Relaxed point defects in Hf2SiGeO8 (I-4)

Each is one defect in a periodic cell, named by the atoms that it adds and removes. Nearby atoms may have rearranged, and its site needn't be the most stable one. Unless it was free, the lattice is the bulk crystal's, which may come from another functional.

One interstitial Na atom (Ge8Hf16NaO64Si8, charge +1), loosely relaxed in r2SCAN:
97
Lattice="-9.5772 0 0 0 -9.5772 0 -4.7886 -4.7886 10.4939" pbc="T T T"
Si -9.535 -9.558 0.007
Si -4.812 -0.02 0.004
Na -2.383 -4.79 0.514
O -4.047 -6.049 0.739
O -0.72 -3.53 0.738
O -5.599 -8.4 0.827
O -0.775 -8.356 0.812
O -8.762 -5.978 0.832
O -5.585 -3.603 0.83
O -8.747 -1.181 0.825
O -3.995 -1.221 0.811
O -3.204 -8.285 1.754
O -7.996 -8.232 1.756
O -6.368 -6.124 1.759
O -7.977 -3.459 1.759
O -6.354 -1.347 1.757
O -1.562 -1.293 1.753
O -1.632 -6.098 1.906
O -3.138 -3.471 1.895
Ge -7.174 -9.576 2.582
Hf -4.806 -7.209 2.61
Hf -9.576 -7.148 2.626
Ge -7.17 -4.79 2.629
Hf -9.537 -2.37 2.61
Hf -4.776 -2.425 2.62
Ge -2.383 -9.578 2.679
Ge -2.39 -4.777 2.984
O -8.497 -10.373 3.467
O -3.72 -10.425 3.481
O -5.846 -8.787 3.466
O -10.623 -8.735 3.483
O -8.499 -5.597 3.493
O -3.82 -5.641 3.523
O -5.836 -3.987 3.489
O -10.517 -3.944 3.522
O -5.93 -11.205 4.425
O -10.766 -11.148 4.409
O -8.407 -7.96 4.427
O -3.573 -8.015 4.409
O -5.992 -6.407 4.422
O -10.847 -6.294 4.427
O -3.478 -3.301 4.417
O -8.347 -3.177 4.42
Si -7.152 -11.966 5.243
Hf -9.557 -9.568 5.234
Hf -4.783 -9.593 5.233
Si -7.188 -7.195 5.244
Si -11.928 -11.973 5.261
Si -2.408 -7.189 5.26
Hf -9.522 -4.766 5.275
Hf -4.819 -4.821 5.274
O -7.954 -10.756 6.048
O -3.188 -10.791 6.056
O -11.155 -8.375 6.06
O -6.384 -8.403 6.052
O -7.963 -5.984 6.077
O -3.209 -6.001 6.092
O -11.131 -3.586 6.094
O -6.378 -3.603 6.075
O -5.587 -10.65 6.999
O -10.369 -10.638 6.996
O -8.754 -8.514 7.002
O -3.974 -8.528 6.999
O -5.596 -5.863 7.016
O -10.366 -5.847 7.019
O -8.743 -3.719 7.016
O -3.974 -3.735 7.015
Hf -11.957 -9.58 7.841
Hf -7.17 -9.58 7.82
Hf -7.17 -4.791 7.832
Ge -9.567 -11.965 7.865
Ge -4.78 -11.975 7.872
Ge -9.56 -7.187 7.871
Ge -4.773 -7.197 7.862
Hf -11.959 -4.793 7.862
O -10.885 -12.789 8.731
O -6.122 -12.8 8.713
O -13.019 -11.166 8.715
O -8.21 -11.17 8.709
O -10.9 -7.993 8.716
O -6.132 -7.987 8.709
O -13.034 -6.372 8.73
O -8.222 -6.357 8.715
O -10.824 -10.379 9.625
O -5.901 -10.415 9.644
O -13.095 -8.781 9.626
O -8.443 -8.742 9.644
O -13.143 -13.56 9.66
O -8.383 -13.605 9.669
O -10.782 -5.597 9.661
O -5.963 -5.55 9.671
Si -14.27 -9.567 10.45
Si -9.651 -9.59 10.448
Hf -7.194 -12.132 10.472
Hf -11.971 -11.979 10.485
Hf -11.953 -7.179 10.484
Hf -7.152 -7.024 10.472

One interstitial Na atom (Ge8Hf16NaO64Si8, charge -1), loosely relaxed in r2SCAN:
97
Lattice="-9.5772 0 0 0 -9.5772 0 -4.7886 -4.7886 10.4939" pbc="T T T"
Hf -2.321 -7.342 0.019
Hf -2.444 -2.24 0.018
Na -2.382 -4.793 0.692
O -0.739 -8.484 0.788
O -5.624 -8.365 0.778
O -8.738 -5.98 0.79
O -4.057 -6.047 0.767
O -5.604 -3.602 0.79
O -0.709 -3.536 0.768
O -8.72 -1.22 0.776
O -4.028 -1.102 0.787
O -3.241 -8.313 1.746
O -7.971 -8.24 1.749
O -1.548 -6.416 1.698
O -3.22 -3.17 1.704
O -1.525 -1.273 1.749
O -6.378 -6.107 1.755
O -7.963 -3.477 1.753
O -6.376 -1.339 1.75
Ge -7.172 -9.576 2.598
Hf -9.583 -7.188 2.582
Hf -4.816 -7.195 2.612
Hf -9.52 -2.385 2.612
Hf -4.767 -2.385 2.581
Ge -2.381 -9.579 2.657
Ge -7.169 -4.791 2.67
Ge -2.392 -4.771 3.069
O -8.5 -10.367 3.471
O -3.712 -10.412 3.489
O -5.84 -8.789 3.47
O -10.63 -8.746 3.49
O -8.518 -5.619 3.478
O -5.824 -3.958 3.479
O -3.991 -5.74 3.62
O -10.355 -3.835 3.623
O -10.784 -11.111 4.44
O -3.557 -8.044 4.438
O -6.115 -6.395 4.427
O -10.802 -6.33 4.426
O -3.527 -3.257 4.42
O -8.228 -3.185 4.424
O -5.923 -11.163 4.461
O -8.414 -7.999 4.461
Hf -9.565 -9.577 5.239
Hf -4.776 -9.58 5.238
Si -11.968 -7.187 5.249
Hf -4.835 -4.852 5.247
Hf -9.509 -4.734 5.245
Si -11.945 -11.97 5.251
Si -7.111 -11.946 5.281
Si -7.23 -7.213 5.283
O -7.957 -10.755 6.071
O -3.194 -10.791 6.075
O -11.149 -8.371 6.077
O -6.383 -8.403 6.074
O -7.99 -6.001 6.122
O -3.189 -6.002 6.089
O -11.15 -3.578 6.092
O -6.353 -3.582 6.121
O -10.364 -10.633 7.015
O -5.59 -10.643 7.017
O -8.751 -8.516 7.018
O -3.978 -8.528 7.015
O -5.599 -5.874 7.005
O -10.374 -5.832 7.008
O -3.968 -3.75 7.006
O -8.743 -3.71 7.005
Ge -4.773 -11.987 7.844
Hf -11.959 -9.58 7.847
Ge -9.57 -7.174 7.845
Hf -11.96 -4.792 7.846
Hf -7.172 -4.792 7.847
Ge -9.549 -11.961 7.877
Hf -7.172 -9.58 7.863
Ge -4.793 -7.201 7.876
O -10.882 -12.787 8.716
O -6.094 -12.799 8.722
O -13.02 -11.174 8.7
O -8.199 -11.17 8.719
O -10.9 -7.988 8.701
O -6.144 -7.99 8.721
O -13.038 -6.375 8.715
O -8.248 -6.362 8.722
O -13.124 -13.577 9.636
O -8.387 -13.574 9.618
O -10.816 -10.38 9.621
O -13.106 -8.78 9.619
O -10.796 -5.585 9.636
O -5.958 -5.586 9.619
O -5.93 -10.377 9.66
O -8.413 -8.783 9.661
Si -9.619 -14.321 10.439
Si -14.302 -4.839 10.439
Hf -11.979 -11.972 10.482
Si -14.282 -9.556 10.462
Si -9.639 -9.604 10.462
Hf -11.942 -7.188 10.481

One interstitial Na atom (Ge8Hf16NaO64Si8, atomic moments summing to 0.9 μB), loosely relaxed in r2SCAN:
97
Lattice="-9.5772 0 0 0 -9.5772 0 -4.7886 -4.7886 10.4939" pbc="T T T"
Hf -2.361 -7.336 0.011
Hf -2.406 -2.245 0.01
Na -2.384 -4.79 0.59
O -5.611 -8.383 0.801
O -0.754 -8.414 0.803
O -8.751 -5.98 0.813
O -4.051 -6.047 0.752
O -5.593 -3.602 0.814
O -0.715 -3.534 0.751
O -8.732 -1.2 0.8
O -4.012 -1.168 0.804
O -3.225 -8.305 1.749
O -1.54 -1.278 1.749
O -7.98 -8.237 1.754
O -1.603 -6.27 1.81
O -6.372 -6.115 1.754
O -7.972 -3.468 1.753
O -3.164 -3.312 1.812
O -6.363 -1.344 1.755
Ge -7.171 -9.579 2.592
Hf -9.578 -7.171 2.606
Hf -4.813 -7.204 2.611
Ge -7.171 -4.79 2.643
Hf -9.529 -2.377 2.612
Hf -4.768 -2.409 2.606
Ge -2.382 -9.579 2.67
Ge -2.385 -4.787 3.015
O -8.498 -10.369 3.471
O -3.716 -10.415 3.489
O -5.843 -8.789 3.47
O -10.626 -8.744 3.489
O -3.922 -5.669 3.539
O -8.497 -5.616 3.49
O -5.845 -3.966 3.49
O -10.42 -3.912 3.539
O -5.931 -11.179 4.446
O -10.772 -11.141 4.42
O -8.411 -7.981 4.446
O -3.57 -8.017 4.419
O -6.042 -6.408 4.428
O -10.819 -6.318 4.421
O -3.521 -3.265 4.42
O -8.3 -3.174 4.427
Hf -9.561 -9.575 5.238
Hf -4.782 -9.584 5.236
Si -11.943 -11.972 5.253
Si -7.135 -11.956 5.262
Si -7.208 -7.205 5.263
Si -2.398 -7.187 5.252
Hf -9.515 -4.751 5.255
Hf -4.828 -4.833 5.255
O -7.957 -10.756 6.065
O -3.187 -10.785 6.065
O -11.157 -8.376 6.065
O -6.385 -8.405 6.065
O -7.973 -5.99 6.097
O -3.198 -5.994 6.078
O -11.145 -3.589 6.078
O -6.369 -3.593 6.097
O -10.365 -10.636 7.006
O -5.588 -10.646 7.01
O -8.754 -8.513 7.01
O -3.977 -8.525 7.007
O -5.595 -5.865 7.014
O -10.371 -5.844 7.009
O -8.747 -3.718 7.013
O -3.971 -3.74 7.01
Hf -11.958 -9.58 7.844
Hf -7.172 -9.579 7.841
Hf -11.958 -4.792 7.85
Hf -7.172 -4.791 7.843
Ge -9.555 -11.961 7.874
Ge -4.777 -11.98 7.861
Ge -9.563 -7.179 7.863
Ge -4.785 -7.198 7.874
O -10.885 -12.788 8.719
O -6.107 -12.8 8.723
O -13.019 -11.169 8.709
O -8.201 -11.17 8.717
O -10.9 -7.99 8.708
O -6.141 -7.988 8.718
O -13.033 -6.372 8.72
O -8.234 -6.358 8.723
O -13.134 -13.569 9.649
O -10.822 -10.38 9.623
O -13.099 -8.78 9.623
O -10.784 -5.591 9.649
O -8.38 -13.587 9.651
O -5.912 -10.397 9.653
O -8.432 -8.76 9.654
O -5.962 -5.571 9.651
Si -9.605 -14.355 10.473
Hf -11.974 -11.978 10.483
Si -14.273 -9.561 10.456
Si -9.648 -9.598 10.456
Hf -11.944 -7.182 10.482
Si -14.314 -4.804 10.473
